Relaxed surfaces of PtMn2O6 (P42/mnm)

Miller indices refer to the conventional cell with roughly a = 4.5 Å, c = 8.9 Å. A slab's termination, or an adsorbate's site, needn't be the most stable one. Unless it was free, the lattice is the bulk crystal's, which may come from another functional.

A (110) slab (16 Mn, 48 O and 8 Pt atoms), relaxed in r2SCAN:
72
Lattice="6.2773 0 0 0 8.8831 0 0 0 26.1843" pbc="T T F"
O 0 2.905 7.113
O 0 5.959 7.162
O 0 8.872 7.2
Mn 0 1.492 8.221
O 1.933 1.59 8.173
O 4.344 1.59 8.173
O 1.93 7.286 8.198
O 4.348 7.286 8.198
O 1.983 4.442 8.308
O 4.294 4.442 8.308
Mn 0 7.436 8.3
Pt 3.139 8.881 8.27
Pt 0 4.448 8.365
Mn 3.139 2.941 8.496
Mn 3.139 5.924 8.531
O 0 8.875 9.512
O 0 2.9 9.584
O 0 6.03 9.623
O 3.139 2.882 10.291
O 3.139 5.999 10.31
O 3.139 8.88 10.383
Mn 3.139 1.449 11.537
O 1.249 1.548 11.481
O 5.028 1.548 11.481
Mn 0 2.956 11.48
O 1.165 4.437 11.505
O 5.112 4.437 11.505
Mn 0 5.928 11.485
O 1.25 7.337 11.528
O 5.027 7.337 11.528
Pt 0 8.881 11.47
Pt 3.139 4.432 11.551
Mn 3.139 7.435 11.583
O 3.139 0.014 12.722
O 3.139 2.88 12.79
O 3.139 5.979 12.786
O 0 2.88 13.394
O 0 5.979 13.398
O 0 0.014 13.463
Mn 0 1.449 14.648
Pt 0 4.432 14.633
Mn 0 7.435 14.601
O 1.89 1.548 14.703
O 4.388 1.548 14.703
Mn 3.139 2.956 14.704
O 1.973 4.437 14.679
O 4.304 4.437 14.679
Mn 3.139 5.928 14.7
O 1.889 7.337 14.656
O 4.388 7.337 14.656
Pt 3.139 8.881 14.715
O 0 8.88 15.801
O 0 2.882 15.893
O 0 5.999 15.874
O 3.139 2.9 16.6
O 3.139 6.03 16.561
O 3.139 8.875 16.672
Mn 0 2.941 17.689
Mn 0 5.924 17.653
Pt 3.139 4.448 17.819
O 1.156 4.442 17.876
O 5.122 4.442 17.876
Mn 3.139 7.436 17.884
Pt 0 8.881 17.915
Mn 3.139 1.492 17.963
O 1.205 1.59 18.012
O 5.072 1.59 18.012
O 1.209 7.286 17.986
O 5.068 7.286 17.986
O 3.139 5.959 19.022
O 3.139 8.872 18.984
O 3.139 2.905 19.071

A (111) slab (16 Mn, 48 O and 8 Pt atoms, net moment 2.1 μB), relaxed in r2SCAN with the first 27 atoms held:
72
Lattice="6.2773 0 0 3.1386 9.4213 0 0 0 26.5391" pbc="T T F"
O 3.139 3.976 11.134
Mn 6.277 0.698 11.296
O 6.277 6.942 11.408
O 1.165 2.097 11.79
Pt 3.139 2.097 11.79
O 5.112 2.097 11.79
O 3.139 6.673 12.171
Mn 6.277 3.495 12.284
O 3.139 0.218 12.446
O 5.033 4.82 12.752
O 7.521 4.82 12.752
Mn 3.139 4.886 12.775
O 0 0.001 13.059
Pt 6.277 6.284 13.27
O 3.139 3.147 13.48
Mn 3.139 7.683 13.764
O 5.033 7.749 13.787
O 7.521 7.749 13.787
O 6.277 2.93 14.093
Mn 6.277 9.074 14.255
O 3.139 5.896 14.368
O 1.974 1.051 14.749
O 4.303 1.051 14.749
Pt 6.277 1.051 14.749
O 6.277 5.627 15.131
Mn 3.139 2.45 15.243
O 3.139 8.593 15.405
O 1.026 0.31 6.744
O 5.775 2.193 7.151
O 3.945 0.322 7.571
Mn 5.863 0.538 7.754
Pt 5.272 8.718 7.906
O 6.248 5.072 8.171
Mn 3.079 1.78 8.338
O 3.4 8.123 8.393
O 1.912 3.235 8.686
Pt 6.196 3.216 8.801
O 4.244 3.283 8.754
O 6.321 7.734 9.211
O 6.204 1.283 9.392
Mn 3.096 4.519 9.438
O 8.209 5.93 9.622
O 4.361 5.871 9.677
Mn 6.286 5.916 9.747
O 3.134 1.032 10.124
Pt 3.181 7.369 10.246
O 6.353 4.225 10.523
Mn 6.301 8.699 10.823
O 8.197 8.807 10.803
O 4.401 8.803 10.85
O 1.896 3.772 15.707
O 4.381 3.772 15.707
Mn 6.277 3.918 15.783
O 6.277 8.331 16.01
Pt 3.139 5.187 16.31
O 6.277 2.104 16.449
Mn 6.277 6.582 16.825
O 4.349 6.664 16.895
O 8.205 6.664 16.894
O 3.139 1.808 16.995
Mn 3.139 8.062 17.107
O 6.277 4.837 17.313
Pt 6.277 9.341 17.709
O 4.292 9.36 17.765
O 8.262 9.36 17.765
Mn 6.277 1.501 18.136
O 3.139 4.374 18.058
O 6.277 7.507 18.376
Mn 3.138 2.658 18.542
O 1.318 2.45 18.811
O 4.959 2.449 18.812
O 3.139 0.952 19.365

A (210) slab (24 Mn, 72 O and 12 Pt atoms, net moment 3.8 μB), relaxed in r2SCAN with the first 48 atoms held:
108
Lattice="8.8831 0 0 0 9.9252 0 0 0 26.7716" pbc="T T F"
O 1.553 2.79 11.11
O 7.33 2.79 11.11
O 4.442 2.865 11.135
O 2.888 7.341 11.316
O 5.995 7.341 11.316
O 0 7.316 11.391
Pt 0 3.97 11.504
Mn 2.958 3.97 11.504
Mn 5.925 3.97 11.504
O 0 0.624 11.616
O 2.888 0.599 11.691
O 5.995 0.599 11.691
O 4.442 5.075 11.872
O 1.553 5.15 11.897
O 7.33 5.15 11.897
Mn 1.483 6.948 12.496
Pt 4.442 6.948 12.496
Mn 7.4 6.948 12.496
O 1.553 8.745 13.095
O 7.33 8.745 13.095
O 4.442 8.82 13.12
O 2.888 3.371 13.301
O 5.995 3.371 13.301
O 0 3.346 13.376
Pt 0 0 13.489
Mn 2.958 0 13.489
Mn 5.925 0 13.489
O 0 6.579 13.601
O 2.888 6.554 13.676
O 5.995 6.554 13.676
O 4.442 1.105 13.857
O 1.553 1.18 13.882
O 7.33 1.18 13.882
Mn 1.483 2.978 14.481
Pt 4.442 2.978 14.481
Mn 7.4 2.978 14.481
O 1.553 4.775 15.08
O 7.33 4.775 15.08
O 4.442 4.85 15.105
O 2.888 9.326 15.286
O 5.995 9.326 15.286
O 0 9.301 15.361
Pt 0 5.955 15.474
Mn 2.958 5.955 15.474
Mn 5.925 5.955 15.474
O 0 2.609 15.586
O 2.888 2.584 15.661
O 5.995 2.584 15.661
O 7.228 1.055 6.925
O 1.589 1.003 6.966
O 4.426 0.967 7.139
Pt 8.845 2.086 7.43
O 0.006 5.358 7.441
O 2.925 5.363 7.38
O 5.962 5.386 7.354
Mn 2.941 1.91 7.62
Mn 5.862 1.941 7.619
O 1.562 3.228 7.793
O 4.437 3.164 7.815
O 7.274 3.254 7.795
Mn 7.409 5.004 8.426
Mn 1.445 4.984 8.466
Pt 4.441 4.971 8.519
O 1.598 6.886 8.935
O 7.289 6.891 8.951
O 4.444 6.884 9.101
O 5.993 1.435 9.343
O 8.878 1.373 9.4
O 2.89 1.451 9.357
Pt 0.003 8.006 9.402
O 0.005 4.631 9.645
Mn 2.955 7.919 9.624
Mn 5.931 7.913 9.625
O 2.873 4.595 9.724
O 5.98 4.602 9.709
O 1.594 9.175 9.749
O 4.442 9.085 9.792
O 7.295 9.169 9.75
Mn 1.465 1.002 10.522
Pt 4.442 0.994 10.519
Mn 7.423 1.009 10.499
O 1.549 7.13 15.842
O 4.447 7.064 15.822
O 7.331 7.123 15.847
Mn 1.46 8.884 16.507
Pt 4.453 8.914 16.459
Mn 7.411 8.867 16.562
O 4.456 0.853 17.182
O 6.025 5.319 17.245
O 1.61 0.751 17.279
O 7.305 0.762 17.278
O 0 5.359 17.335
O 2.841 5.363 17.251
Mn 2.971 1.992 17.353
Mn 5.943 1.989 17.351
Pt 0.02 1.911 17.595
O 0.018 8.544 17.553
O 2.923 8.502 17.591
O 6.006 8.486 17.627
O 4.457 3.062 17.967
O 1.622 3.022 18.113
O 7.3 3.02 18.082
Pt 4.426 4.976 18.407
Mn 1.44 4.819 18.465
Mn 7.412 4.81 18.462
O 8.879 4.662 19.524
O 6.031 4.835 19.578
O 2.839 4.888 19.579

A (210) slab (24 Mn, 72 O and 12 Pt atoms, net moment 2.6 μB), relaxed in r2SCAN with the first 48 atoms held:
108
Lattice="8.8831 0 0 0 9.9252 0 0 0 26.7716" pbc="T T F"
O 1.553 2.79 11.11
O 7.33 2.79 11.11
O 4.442 2.865 11.135
O 2.888 7.341 11.316
O 5.995 7.341 11.316
O 0 7.316 11.391
Pt 0 3.97 11.504
Mn 2.958 3.97 11.504
Mn 5.925 3.97 11.504
O 0 0.624 11.616
O 2.888 0.599 11.691
O 5.995 0.599 11.691
O 4.442 5.075 11.872
O 1.553 5.15 11.897
O 7.33 5.15 11.897
Mn 1.483 6.948 12.496
Pt 4.442 6.948 12.496
Mn 7.4 6.948 12.496
O 1.553 8.745 13.095
O 7.33 8.745 13.095
O 4.442 8.82 13.12
O 2.888 3.371 13.301
O 5.995 3.371 13.301
O 0 3.346 13.376
Pt 0 0 13.489
Mn 2.958 0 13.489
Mn 5.925 0 13.489
O 0 6.579 13.601
O 2.888 6.554 13.676
O 5.995 6.554 13.676
O 4.442 1.105 13.857
O 1.553 1.18 13.882
O 7.33 1.18 13.882
Mn 1.483 2.978 14.481
Pt 4.442 2.978 14.481
Mn 7.4 2.978 14.481
O 1.553 4.775 15.08
O 7.33 4.775 15.08
O 4.442 4.85 15.105
O 2.888 9.326 15.286
O 5.995 9.326 15.286
O 0 9.301 15.361
Pt 0 5.955 15.474
Mn 2.958 5.955 15.474
Mn 5.925 5.955 15.474
O 0 2.609 15.586
O 2.888 2.584 15.661
O 5.995 2.584 15.661
O 7.249 1.025 6.927
O 1.599 1.044 6.957
O 4.427 0.966 7.14
Pt 8.876 2.092 7.421
O 0.01 5.365 7.438
O 2.926 5.382 7.379
O 5.965 5.381 7.353
Mn 2.98 1.934 7.631
Mn 5.895 1.924 7.604
O 1.59 3.244 7.793
O 4.431 3.167 7.797
O 7.308 3.251 7.761
Mn 7.42 5 8.426
Mn 1.454 4.995 8.463
Pt 4.442 4.975 8.517
O 1.598 6.892 8.938
O 7.29 6.886 8.952
O 4.446 6.886 9.101
O 5.992 1.451 9.344
O 2.89 1.448 9.352
O 8.875 1.374 9.407
Pt 0.002 8.008 9.402
O 0.011 4.627 9.64
Mn 2.956 7.921 9.625
Mn 5.932 7.914 9.626
O 2.878 4.599 9.719
O 5.986 4.591 9.702
O 1.593 9.179 9.747
O 4.445 9.086 9.79
O 7.292 9.17 9.75
Mn 1.46 1.004 10.527
Pt 4.444 0.996 10.518
Mn 7.419 1.01 10.499
O 1.551 7.127 15.845
O 4.441 7.066 15.817
O 7.333 7.127 15.842
Mn 1.464 8.884 16.539
Pt 4.448 8.915 16.459
Mn 7.416 8.873 16.54
O 4.478 0.838 17.212
O 6.028 5.347 17.25
O 1.58 0.725 17.305
O 7.297 0.762 17.259
Mn 5.936 1.993 17.344
O 2.846 5.342 17.252
O 0 5.356 17.334
Mn 2.969 1.966 17.435
Pt 0.012 1.912 17.59
O 2.908 8.492 17.605
O 5.994 8.488 17.607
O 8.879 8.53 17.551
O 4.481 3.056 18.018
O 7.295 3.032 18.071
O 1.59 3.019 18.159
Pt 4.435 4.973 18.407
Mn 1.446 4.81 18.471
Mn 7.423 4.815 18.464
O 8.873 4.686 19.531
O 2.844 4.877 19.58
O 6.038 4.862 19.576

A (101) slab (12 Mn, 36 O and 6 Pt atoms), relaxed in r2SCAN:
54
Lattice="4.4387 0 0 0 9.9304 0 0 0 25.1836" pbc="T T F"
O 1.561 1.924 7.081
O 0.658 6.889 7.081
O 3.535 3.823 7.248
O 3.123 8.788 7.248
Mn 2.228 0.33 7.517
Mn 4.43 5.295 7.517
O 3.369 1.337 8.59
Pt 2.332 3.01 8.558
O 1.324 4.716 8.595
O 3.289 6.302 8.59
Pt 4.326 7.976 8.558
O 0.895 9.682 8.595
O 0.971 2.33 9.915
O 1.248 7.295 9.915
Mn 0.023 0.698 9.969
O 3.217 4.068 10.025
Mn 2.197 5.663 9.969
O 3.441 9.033 10.025
O 0.96 4.942 11.182
O 1.259 9.907 11.182
O 3.562 1.667 11.29
Mn 0.027 3.325 11.257
O 3.096 6.633 11.29
Mn 2.193 8.291 11.257
Pt 2.219 0.997 12.592
O 1.293 2.757 12.564
O 3.512 4.202 12.62
Pt 0 5.962 12.592
O 0.926 7.722 12.564
O 3.146 9.167 12.62
O 0.876 0.326 13.894
Mn 2.246 3.633 13.927
O 1.343 5.291 13.894
Mn 4.412 8.598 13.927
O 3.179 2.016 14.002
O 3.479 6.982 14.002
Mn 4.416 1.295 15.215
O 0.997 2.891 15.159
Mn 2.242 6.26 15.215
O 1.222 7.856 15.159
O 3.191 4.628 15.27
O 3.467 9.593 15.27
O 1.069 0.656 16.595
O 3.544 2.242 16.589
Pt 0.114 3.948 16.626
O 1.151 5.622 16.595
O 3.114 7.207 16.589
Pt 2.106 8.913 16.626
Mn 2.211 1.663 17.668
Mn 0.008 6.628 17.668
O 1.317 3.136 17.935
O 0.903 8.102 17.935
O 2.877 0.069 18.103
O 3.781 5.034 18.103
